Relaxed structures from a DFT study of interstitial C near the interface of SiO2 on 4H-SiC(11-20)

They can include metastable forms and reference structures, such as a clean host or a free molecule. Learned potentials proposed many of the starting structures, and made any amorphous part.

A periodic cell (C161H8O114Si212, charge -2), relaxed in HSE06:
495
Lattice="10.6618 10.0772 0 -10.6618 10.0772 0 0.455 0.5969 26.1351" pbc="T T T"
C -2.559 12.187 0.544
C 8.105 12.193 0.544
C -4.246 9.515 0.633
C 6.417 9.518 0.621
Si -7.86 10.228 0.641
Si 2.8 10.223 0.628
C 2.824 12.149 0.592
C -7.838 12.151 0.605
Si 4.574 5.185 0.744
C -6.113 7.074 0.666
C 4.549 7.073 0.663
Si -4.32 7.617 0.681
Si 6.342 7.618 0.677
Si -2.545 10.282 0.737
Si 8.117 10.288 0.736
Si 4.57 15.262 0.735
Si 1.022 2.632 0.779
C 0.935 4.528 0.794
C -4.327 4.595 0.835
Si -0.739 5.35 0.807
C -0.611 7.218 0.752
C -9.581 9.514 0.768
C 1.077 9.509 0.755
Si 1.022 12.71 0.778
Si -4.331 12.8 0.791
Si 6.331 12.803 0.783
C 0.934 14.607 0.79
C -4.325 14.67 0.841
Si -0.74 15.429 0.805
C -0.611 17.299 0.757
Si 1.176 7.666 0.901
Si 1.175 17.748 0.909
Si 0.126 0.17 2.24
Si -1.642 2.727 2.154
C -3.389 7.104 2.231
C 7.271 7.106 2.232
Si -1.613 7.768 2.247
C -6.988 9.614 2.206
C 3.673 9.612 2.198
C -1.645 9.654 2.241
C 9.015 9.657 2.242
Si -5.214 10.223 2.177
Si 0.128 10.244 2.232
Si 5.448 10.222 2.169
Si -6.966 12.742 2.204
Si 3.696 12.74 2.192
Si -1.643 12.803 2.152
C 3.683 14.625 2.247
Si -1.616 17.847 2.249
C 0.118 2.053 2.269
C 3.684 4.548 2.257
C -1.634 4.618 2.283
Si -3.411 5.221 2.325
Si 1.912 5.158 2.305
Si -6.943 7.71 2.26
Si 3.719 7.708 2.257
C -5.203 12.11 2.272
C 0.118 12.128 2.266
C 5.46 12.11 2.263
C -1.635 14.695 2.28
Si 1.911 15.235 2.299
Si -3.412 15.299 2.329
C 1.984 7.028 2.38
C 1.985 17.106 2.384
C -4.306 9.614 3.731
C 6.355 9.614 3.727
C 2.791 12.132 3.739
C -2.532 12.162 3.724
C 8.132 12.163 3.727
Si 1.011 2.678 3.807
C -4.314 4.569 3.818
C 1.017 4.559 3.829
Si -0.75 5.211 3.82
Si 4.576 5.197 3.8
C -6.048 7.097 3.777
C -0.744 7.112 3.788
C 4.612 7.096 3.779
Si -4.281 7.73 3.774
Si 1.038 7.716 3.834
Si 6.378 7.729 3.776
C -9.635 9.608 3.772
C 1.028 9.605 3.766
Si -7.863 10.243 3.76
Si 2.8 10.24 3.754
Si -2.536 10.27 3.769
Si 8.125 10.27 3.77
C -7.871 12.134 3.751
Si -4.314 12.757 3.797
Si 1.01 12.753 3.799
Si 6.349 12.756 3.79
C -4.315 14.647 3.825
C 1.015 14.635 3.821
Si -0.752 15.288 3.817
Si 4.578 15.274 3.788
C -0.746 17.19 3.789
Si 1.035 17.795 3.833
Si 0.131 0.168 5.318
C 0.127 2.058 5.332
Si -1.646 2.691 5.301
C -1.643 4.578 5.334
C 3.686 4.572 5.329
Si -3.418 5.205 5.341
C -3.406 7.102 5.309
C 7.253 7.102 5.312
Si -6.963 7.723 5.312
Si -1.636 7.732 5.323
Si 3.7 7.72 5.317
C -6.975 9.612 5.295
C -1.649 9.623 5.299
C 3.688 9.609 5.29
C 9.012 9.623 5.302
Si -5.2 10.244 5.293
Si 0.132 10.242 5.312
Si 5.462 10.24 5.29
C -5.202 12.135 5.322
C 0.124 12.132 5.321
C 5.461 12.133 5.313
Si -6.98 12.76 5.309
Si -1.649 12.768 5.297
Si 3.683 12.757 5.294
C 3.686 14.648 5.313
C -1.647 14.655 5.331
Si -3.423 15.283 5.349
Si 1.912 15.278 5.341
C 1.923 17.174 5.348
Si -1.64 17.809 5.323
Si 1.913 5.2 5.355
C 1.923 7.096 5.352
C -6.075 7.099 6.834
C 4.584 7.098 6.843
Si -4.303 7.727 6.843
C -9.643 9.617 6.85
C -4.313 9.616 6.828
C 1.019 9.613 6.844
C 6.35 9.613 6.827
Si -7.867 10.247 6.845
Si -2.538 10.25 6.842
Si 2.797 10.24 6.839
Si 8.125 10.248 6.846
C -7.869 12.139 6.844
C -2.541 12.143 6.832
C 2.791 12.135 6.824
C 8.125 12.142 6.835
C -0.747 17.183 6.848
Si 1.017 2.687 6.878
C -4.31 4.572 6.859
C 1.023 4.574 6.881
Si -0.75 5.208 6.869
Si 4.575 5.204 6.876
C -0.747 7.104 6.85
Si 1.03 7.724 6.878
Si 6.357 7.724 6.851
Si -4.318 12.764 6.866
Si 1.014 12.761 6.859
Si 6.347 12.76 6.856
C -4.312 14.652 6.871
C 1.02 14.65 6.862
Si -0.755 15.286 6.862
Si 4.579 15.281 6.851
Si 1.027 17.805 6.87
C 0.127 2.068 8.414
Si -1.648 2.689 8.389
C -1.644 4.576 8.387
C 3.687 4.574 8.407
Si -3.418 5.205 8.391
Si 1.913 5.206 8.43
C -3.413 7.101 8.368
C 1.917 7.102 8.401
C 7.25 7.103 8.377
Si -6.97 7.726 8.37
Si -1.638 7.728 8.387
Si 3.695 7.718 8.389
C -6.98 9.614 8.374
C -1.652 9.618 8.369
C 3.682 9.609 8.369
C 9.014 9.618 8.374
Si -5.207 10.25 8.378
Si 0.126 10.247 8.387
Si 5.456 10.239 8.378
Si 10.789 10.252 8.397
C -5.207 12.142 8.398
C 0.121 12.142 8.389
C 5.455 12.134 8.381
Si -6.985 12.766 8.4
Si -1.654 12.769 8.382
Si 3.679 12.757 8.369
C 3.686 14.647 8.371
C -1.644 14.656 8.381
Si -3.422 15.286 8.409
Si 1.917 15.285 8.392
C 1.921 17.181 8.386
Si -1.64 17.806 8.386
C -4.318 4.565 9.908
Si -0.749 5.208 9.926
C -6.078 7.092 9.881
C -0.745 7.104 9.91
C 4.585 7.095 9.9
Si -4.308 7.726 9.899
Si 1.034 7.728 9.944
Si 6.36 7.721 9.924
C -9.647 9.623 9.926
C -4.323 9.617 9.904
C 1.007 9.623 9.916
C 6.345 9.613 9.907
Si -7.872 10.249 9.924
Si 2.788 10.236 9.918
Si 8.119 10.243 9.917
Si -2.549 10.253 9.907
C -7.873 12.136 9.925
C -2.55 12.146 9.909
C 2.782 12.131 9.883
C 8.118 12.137 9.915
Si 1.013 12.771 9.931
Si 6.339 12.754 9.93
C -4.304 14.658 9.94
C 1.035 14.657 9.916
Si -0.737 15.289 9.907
Si 4.577 15.273 9.91
C -0.731 17.184 9.901
Si 1.032 17.81 9.922
Si 1.018 2.699 9.974
C 1.026 4.585 9.963
Si 4.573 5.203 9.97
Si -4.325 12.773 9.953
C -1.668 4.572 11.427
Si -3.43 5.193 11.437
C -3.403 7.087 11.406
C 7.3 7.115 11.428
Si -6.964 7.711 11.414
Si -1.64 7.737 11.437
C -6.985 9.599 11.45
C -1.664 9.626 11.425
C 3.673 9.601 11.438
C 9.015 9.626 11.441
Si 0.109 10.284 11.448
Si 3.662 12.736 11.422
Si -1.658 12.781 11.445
C 3.689 14.624 11.432
C -1.607 14.663 11.422
C 1.929 17.179 11.439
Si -1.608 17.815 11.444
C 0.12 2.084 11.528
Si -1.659 2.688 11.459
C 3.68 4.557 11.494
Si 1.92 5.228 11.54
C 1.917 7.122 11.476
Si 3.719 7.709 11.467
Si 5.436 10.236 11.453
Si -5.223 10.253 11.451
C -5.216 12.143 11.492
C 5.439 12.131 11.459
C 0.108 12.176 11.472
Si -6.992 12.77 11.48
Si -3.385 15.297 11.469
Si 1.934 15.284 11.453
Si 0.124 20.343 11.475
Si -0.781 5.233 12.944
C -6.025 7.014 12.869
C 4.704 7.067 12.864
Si -4.294 7.715 12.916
Si 6.379 7.75 12.949
C -4.347 9.588 12.947
C 2.733 12.084 12.891
Si -0.688 15.308 12.934
C 0.968 4.633 13.046
C -0.771 7.12 12.969
Si 1 7.819 12.985
C 6.319 9.639 12.972
C 0.961 9.678 12.971
Si -7.893 10.231 12.995
Si -2.581 10.231 12.96
Si 2.782 10.173 13.01
Si 8.083 10.224 12.976
C -7.91 12.107 12.963
C -2.563 12.127 12.968
C 8.078 12.12 12.976
Si 6.314 12.737 13.023
Si 1.026 12.792 13.027
C 6.351 14.625 12.984
C -4.231 14.669 12.995
C 1.098 14.693 13.015
Si 4.582 15.215 12.977
C -0.699 17.19 12.975
Si 1.071 17.821 12.993
C 1.003 19.696 13.002
Si 1.025 2.748 13.105
Si 4.569 5.171 13.072
Si -4.327 12.781 13.056
Si -1.707 2.727 14.425
Si -6.811 7.652 14.372
C -1.691 9.564 14.447
C 9 9.552 14.448
Si 3.558 12.645 14.41
Si -1.665 12.825 14.408
C -1.572 14.696 14.436
C -1.692 4.607 14.457
Si -3.419 5.285 14.454
C -3.438 7.138 14.463
C 7.272 7.158 14.501
Si 3.8 7.3 14.499
C 1.826 7.396 14.527
Si -1.688 7.71 14.497
C 3.72 9.392 14.487
C -6.931 9.487 14.471
Si 10.7 10.223 14.504
Si 0.013 10.256 14.492
C 5.336 12.089 14.545
Si -6.978 12.542 14.509
Si -3.327 15.372 14.475
C 2.07 17.27 14.504
Si -1.636 17.772 14.503
C 0.041 2.046 14.605
C 3.422 5.419 14.578
Si 1.707 5.56 14.578
Si -5.174 10.134 14.551
Si 5.411 10.167 14.561
C -5.168 11.97 14.599
C 0.07 12.142 14.554
C 3.717 14.556 14.56
Si 1.998 15.39 14.563
C 4.214 4.171 14.667
H -2.192 9.947 15.343
H 8.491 9.921 15.345
H -7.712 11.935 15.649
H 2.86 12.161 15.614
O -5.929 7.207 15.712
O -4.26 5.002 15.828
O -7.572 9.422 15.789
O -4.459 9.382 15.826
O 3.046 9.516 15.776
O 6.271 9.512 15.809
O 5.46 12.75 15.841
O 0.992 15.139 15.809
O -0.922 17.005 15.817
O 0.587 19.547 15.847
O 0.79 5.116 15.851
Si -0.796 5.337 15.925
O -1.109 6.944 15.868
O 4.826 7.331 15.868
Si 1.724 8.537 15.935
O 0.531 9.641 15.908
O -2.151 12.42 15.938
O 8.413 12.396 15.938
O -4.877 12.482 15.929
O 0.374 12.546 15.935
O -3.95 14.936 15.921
Si -0.616 15.396 15.874
Si 1.789 18.468 15.933
O 0.288 2.448 15.999
Si -4.391 7.748 15.954
Si 6.335 7.867 15.977
Si -5.318 14.072 16.04
Si 4.97 14.333 15.956
Si -1.042 2.814 16.923
Si -0.928 12.904 16.9
O -1.21 4.422 17.215
O -1.018 14.517 17.19
O 1.621 7.729 17.338
O 1.659 17.683 17.333
O -3.776 7.436 17.437
O 7.062 7.543 17.414
O -6.045 14.476 17.424
O 4.363 14.656 17.41
O -1.03 2.077 18.33
O -0.937 12.179 18.315
Si 1.704 7.856 18.925
Si -3.527 8.097 18.903
Si 7.225 8.123 18.912
Si 1.742 17.855 18.927
O -2.077 8.829 18.975
O 8.633 8.933 19.02
Si -6.039 14.328 18.999
Si 4.555 14.352 18.969
O -7.347 8.03 19.201
O 5.88 8.992 19.163
O -4.813 9.057 19.155
O 3.274 8.087 19.255
O 3.903 12.943 19.316
O 6.12 14.317 19.347
O 0.605 8.968 19.373
O -6.477 12.843 19.4
O 0.655 18.976 19.364
O -4.536 14.539 19.531
O 3.829 10.477 19.594
O 3.646 5.282 19.739
O -6.987 10.412 19.681
O 1.369 6.529 19.807
Si 4.428 9.03 19.85
O 1.426 16.528 19.814
Si -1.322 2.128 19.907
Si -6.262 9.012 19.86
Si -1.339 12.223 19.869
O 3.809 15.445 19.874
Si -0.862 9.224 19.992
Si -0.784 19.316 20.019
O -3.51 7.066 20.145
O 7.306 7.074 20.14
O -2.877 12.611 20.116
O 1.785 2.087 20.248
O 7.792 12.506 20.218
Si -7.306 11.829 20.296
Si 3.31 11.808 20.257
O 1.708 11.968 20.298
O -1.056 10.755 20.428
O 9.784 10.777 20.467
O -0.464 3.243 20.693
Si 2.455 5.738 20.716
O -0.46 13.276 20.721
Si 6.877 13.749 20.657
Si -3.747 13.812 20.728
Si 2.503 15.765 20.761
Si 1.013 3.043 21.292
O -2.94 4.863 21.325
Si 1.015 13.028 21.3
O 1.816 14.429 21.336
O 1.728 4.479 21.405
O -0.945 8.445 21.399
O -6.073 8.619 21.416
O 4.602 8.691 21.423
O -2.866 14.958 21.429
O -0.89 18.532 21.42
Si -3.497 6.348 21.588
Si -3.433 16.455 21.591
O 3.735 11.84 21.814
O -4.773 13.294 21.84
O 5.808 13.315 21.765
O 3.073 6.614 21.937
O -6.914 11.855 21.859
O 3.022 16.657 22.018
O 5.699 6.411 22.138
O -4.999 6.356 22.202
Si -6.261 7.35 22.394
Si 4.43 7.389 22.361
O -2.543 7.002 22.717
Si -5.631 12.274 22.719
Si 5.006 12.281 22.683
O -2.523 17.123 22.746
O 1.021 2.36 22.772
Si -1.672 8.355 22.824
O 1.018 12.401 22.801
Si -1.643 18.465 22.834
O -4.754 10.977 23.043
O 5.92 11.014 23.02
O -2.669 9.569 23.17
O 8.02 9.608 23.154
O -6.285 7.883 23.916
O 4.383 7.871 23.903
O -0.532 8.275 23.98
Si -3.456 10.728 23.965
Si 7.212 10.754 23.952
O -2.576 12.093 23.969
O 8.095 12.113 23.966
O 4.526 12.979 24.046
O -0.509 18.374 23.99
O -0.611 3.782 24.079
O -6.112 12.971 24.081
O -0.623 13.845 24.078
Si 0.872 3.151 24.17
Si 0.86 13.219 24.18
O 2.241 4.027 24.364
O 2.223 14.106 24.363
O -3.06 4.56 24.465
O -3.066 14.628 24.475
Si -2.003 3.311 24.783
Si -2.015 13.373 24.782
Si 3.638 13.741 25.138
Si 3.646 3.663 25.153
Si -6.708 8.345 25.392
Si 3.958 8.336 25.38
Si -0.363 8.97 25.422
O -4.176 10.467 25.42
O 6.492 10.473 25.404
Si -0.354 19.06 25.434
Si -2.891 5.789 25.535
O -3.213 7.408 25.487
O 7.448 7.404 25.488
O 0.96 9.948 25.55
O -6.794 9.981 25.501
O 3.87 9.973 25.49
O -1.519 10.101 25.55
O 4.322 15.163 25.55
Si -2.89 15.862 25.538
O 0.777 2.455 25.634
O 4.324 5.088 25.561
O 9.152 10.112 25.552
O 0.769 12.527 25.644
O 0.969 20.034 25.562
O -1.284 5.644 25.709
O 2.47 7.738 25.716
H 6.019 12.968 25.747
O -1.282 15.724 25.704
O 2.467 17.82 25.724
H -4.644 12.963 25.759
H 1.914 5.525 26.06
H 1.911 15.603 26.055
